Relaxed surfaces of CoNiRh4O8 (F-43m)

Miller indices refer to the conventional cell with roughly a = 8.5 Å. A slab's termination, or an adsorbate's site, needn't be the most stable one. Unless it was free, the lattice is the bulk crystal's, which may come from another functional.

A (111) slab with H added as an adsorbate (4 Co, 1 H, 4 Ni, 32 O and 16 Rh atoms, net moment 5.2 μB), relaxed in RPBE with the first 39 atoms held:
57
Lattice="6.0809 0 0 0 10.5601 0 0 0 24.385" pbc="T T F"
Rh 0 3.177 5.833
Co 3.04 4.932 7.068
Co 0 10.213 7.134
O 0 1.518 7.219
O 1.426 4.002 7.22
O 4.655 4.002 7.22
O 3.04 1.418 7.398
O 0 6.699 7.402
O 3.04 6.72 7.383
O 1.569 9.315 7.372
O 4.511 9.315 7.372
Rh 1.529 2.291 8.425
Rh 4.552 2.291 8.425
Rh 0 4.958 8.437
Rh 1.519 7.578 8.408
Rh 4.562 7.578 8.408
Rh 3.04 10.225 8.42
O 0 3.192 9.544
O 3.04 8.472 9.544
O 1.653 0.622 9.647
O 4.428 0.622 9.647
O 3.04 3.072 9.581
O 1.387 5.902 9.647
O 4.693 5.902 9.647
O 0 8.352 9.581
Ni 3.04 4.946 10.342
Ni 0 10.226 10.342
Rh 3.04 1.478 10.943
Rh 0 6.758 10.943
Co 0 3.269 11.561
Co 3.04 8.549 11.561
O 1.647 2.345 12.232
O 4.434 2.345 12.232
O 1.394 7.626 12.232
O 4.687 7.626 12.232
O 0 5.163 12.257
O 3.04 10.443 12.257
O 3.04 5.091 12.359
O 0 10.371 12.359
Rh 3.04 3.29 13.447
Rh 1.538 0.635 13.467
Rh 4.543 0.635 13.467
Rh 1.52 5.958 13.464
Rh 4.561 5.958 13.464
Rh 0 8.598 13.482
O 3.04 1.538 14.475
O 0 6.836 14.479
O 3.04 6.738 14.639
O 1.44 9.508 14.567
O 4.641 9.508 14.567
O 0 1.51 14.673
O 1.669 4.242 14.664
O 4.412 4.242 14.664
Ni 3.04 8.624 14.91
Ni 0 3.514 15.019
H 0 0.979 15.492
Rh 3.04 5.099 16.06

A (111) slab with H added as an adsorbate (4 Co, 1 H, 4 Ni, 32 O and 16 Rh atoms, net moment 4.9 μB), relaxed in RPBE with the first 39 atoms held:
57
Lattice="6.0809 0 0 0 10.5601 0 0 0 24.385" pbc="T T F"
Rh 3.04 5.083 5.841
Ni 0 3.287 6.951
Ni 3.04 8.619 6.993
O 1.619 4.245 7.233
O 4.462 4.245 7.233
O 3.04 6.728 7.246
O 0 1.484 7.38
O 3.04 1.553 7.401
O 0 6.835 7.407
O 1.45 9.497 7.368
O 4.631 9.497 7.368
Rh 1.516 0.656 8.398
Rh 4.565 0.656 8.398
Rh 3.04 3.295 8.43
Rh 1.514 5.949 8.42
Rh 4.567 5.949 8.42
Rh 0 8.597 8.409
O 3.04 5.091 9.526
O 0 10.371 9.526
O 0 5.163 9.628
O 3.04 10.443 9.628
O 1.647 2.345 9.653
O 4.434 2.345 9.653
O 1.394 7.626 9.653
O 4.687 7.626 9.653
Co 0 3.269 10.324
Co 3.04 8.549 10.324
Rh 3.04 1.478 10.943
Rh 0 6.758 10.943
Ni 3.04 4.946 11.543
Ni 0 10.226 11.543
O 1.653 0.622 12.238
O 4.428 0.622 12.238
O 1.387 5.902 12.238
O 4.693 5.902 12.238
O 3.04 3.072 12.304
O 0 3.192 12.341
O 0 8.352 12.304
O 3.04 8.472 12.341
Rh 6.078 4.951 13.448
Rh 3.066 10.227 13.448
Rh 1.529 2.289 13.461
Rh 4.556 2.301 13.467
Rh 1.53 7.544 13.46
Rh 4.562 7.573 13.476
O 3.045 1.415 14.486
O 0.004 6.692 14.48
O 3.043 6.719 14.524
O 4.467 9.283 14.575
O 0.005 1.574 14.696
O 1.428 4.003 14.663
O 4.658 4.005 14.667
O 1.615 9.291 14.704
Co 3.041 4.924 14.814
Co 5.972 10.28 14.789
H 2.089 9.046 15.521
Rh 0.013 3.239 16.08

A (111) slab with H added as an adsorbate (4 Co, 1 H, 4 Ni, 32 O and 16 Rh atoms, net moment 6.5 μB), relaxed in RPBE with the first 39 atoms held:
57
Lattice="6.0809 0 0 0 10.5601 0 0 0 24.385" pbc="T T F"
Rh 3.04 5.083 5.841
Ni 0 3.287 6.951
Ni 3.04 8.619 6.993
O 1.619 4.245 7.233
O 4.462 4.245 7.233
O 3.04 6.728 7.246
O 0 1.484 7.38
O 3.04 1.553 7.401
O 0 6.835 7.407
O 1.45 9.497 7.368
O 4.631 9.497 7.368
Rh 1.516 0.656 8.398
Rh 4.565 0.656 8.398
Rh 3.04 3.295 8.43
Rh 1.514 5.949 8.42
Rh 4.567 5.949 8.42
Rh 0 8.597 8.409
O 3.04 5.091 9.526
O 0 10.371 9.526
O 0 5.163 9.628
O 3.04 10.443 9.628
O 1.647 2.345 9.653
O 4.434 2.345 9.653
O 1.394 7.626 9.653
O 4.687 7.626 9.653
Co 0 3.269 10.324
Co 3.04 8.549 10.324
Rh 3.04 1.478 10.943
Rh 0 6.758 10.943
Ni 3.04 4.946 11.543
Ni 0 10.226 11.543
O 1.653 0.622 12.238
O 4.428 0.622 12.238
O 1.387 5.902 12.238
O 4.693 5.902 12.238
O 3.04 3.072 12.304
O 0 3.192 12.341
O 0 8.352 12.304
O 3.04 8.472 12.341
Rh 1.526 2.296 13.47
Rh 4.555 2.296 13.47
Rh 0 4.95 13.47
Rh 1.519 7.577 13.477
Rh 4.562 7.577 13.477
Rh 3.04 10.221 13.472
O 0 1.428 14.502
O 3.04 1.414 14.488
O 0 6.702 14.486
O 3.04 6.731 14.496
O 1.576 9.309 14.501
O 4.505 9.309 14.501
O 1.454 4.023 14.558
O 4.627 4.023 14.558
Co 3.04 4.923 14.724
Co 0 10.09 15.026
Rh 0 1.698 16.436
H 0 0.111 16.747

A (111) slab with OH added as an adsorbate (4 Co, 1 H, 4 Ni, 33 O and 16 Rh atoms, net moment 5.7 μB), relaxed in RPBE with the first 39 atoms held:
58
Lattice="6.0809 0 0 0 10.5601 0 0 0 24.385" pbc="T T F"
Rh 3.04 5.083 5.841
Ni 0 3.287 6.951
Ni 3.04 8.619 6.993
O 1.619 4.245 7.233
O 4.462 4.245 7.233
O 3.04 6.728 7.246
O 0 1.484 7.38
O 3.04 1.553 7.401
O 0 6.835 7.407
O 1.45 9.497 7.368
O 4.631 9.497 7.368
Rh 1.516 0.656 8.398
Rh 4.565 0.656 8.398
Rh 3.04 3.295 8.43
Rh 1.514 5.949 8.42
Rh 4.567 5.949 8.42
Rh 0 8.597 8.409
O 3.04 5.091 9.526
O 0 10.371 9.526
O 0 5.163 9.628
O 3.04 10.443 9.628
O 1.647 2.345 9.653
O 4.434 2.345 9.653
O 1.394 7.626 9.653
O 4.687 7.626 9.653
Co 0 3.269 10.324
Co 3.04 8.549 10.324
Rh 3.04 1.478 10.943
Rh 0 6.758 10.943
Ni 3.04 4.946 11.543
Ni 0 10.226 11.543
O 1.653 0.622 12.238
O 4.428 0.622 12.238
O 1.387 5.902 12.238
O 4.693 5.902 12.238
O 3.04 3.072 12.304
O 0 3.192 12.341
O 0 8.352 12.304
O 3.04 8.472 12.341
Rh 6.076 4.952 13.414
Rh 1.516 2.29 13.501
Rh 4.564 2.274 13.472
Rh 1.531 7.57 13.48
Rh 4.54 7.568 13.48
Rh 3.038 10.225 13.468
O 3.041 1.411 14.488
O 6.078 1.434 14.529
O 4.621 3.998 14.513
O 3.031 6.707 14.505
O 6.078 6.7 14.47
O 1.578 9.296 14.52
O 4.496 9.293 14.521
O 1.389 3.997 14.739
Co 6.078 10.183 14.715
Co 2.999 4.992 15.248
Rh 5.861 4.297 16.025
O 4.046 4.727 16.967
H 4.078 5.516 17.531

A (111) slab (4 Co, 4 Ni, 32 O and 16 Rh atoms, net moment 5.6 μB), relaxed in RPBE with the first 39 atoms held:
56
Lattice="6.0809 0 0 0 10.5601 0 0 0 24.385" pbc="T T F"
Rh 3.04 5.083 5.841
Ni 0 3.287 6.951
Ni 3.04 8.619 6.993
O 1.619 4.245 7.233
O 4.462 4.245 7.233
O 3.04 6.728 7.246
O 0 1.484 7.38
O 3.04 1.553 7.401
O 0 6.835 7.407
O 1.45 9.497 7.368
O 4.631 9.497 7.368
Rh 1.516 0.656 8.398
Rh 4.565 0.656 8.398
Rh 3.04 3.295 8.43
Rh 1.514 5.949 8.42
Rh 4.567 5.949 8.42
Rh 0 8.597 8.409
O 3.04 5.091 9.526
O 0 10.371 9.526
O 0 5.163 9.628
O 3.04 10.443 9.628
O 1.647 2.345 9.653
O 4.434 2.345 9.653
O 1.394 7.626 9.653
O 4.687 7.626 9.653
Co 0 3.269 10.324
Co 3.04 8.549 10.324
Rh 3.04 1.478 10.943
Rh 0 6.758 10.943
Ni 3.04 4.946 11.543
Ni 0 10.226 11.543
O 1.653 0.622 12.238
O 4.428 0.622 12.238
O 1.387 5.902 12.238
O 4.693 5.902 12.238
O 3.04 3.072 12.304
O 0 3.192 12.341
O 0 8.352 12.304
O 3.04 8.472 12.341
Rh 0 4.958 13.448
Rh 1.529 2.291 13.46
Rh 4.552 2.291 13.46
Rh 1.519 7.578 13.478
Rh 4.562 7.578 13.478
Rh 3.04 10.225 13.465
O 3.04 1.418 14.486
O 0 6.699 14.482
O 3.04 6.722 14.504
O 1.569 9.316 14.513
O 4.512 9.316 14.513
O 0 1.518 14.667
O 1.427 4.002 14.664
O 4.654 4.002 14.664
Co 3.041 4.934 14.813
Co 0 10.214 14.751
Rh 0 3.179 16.05
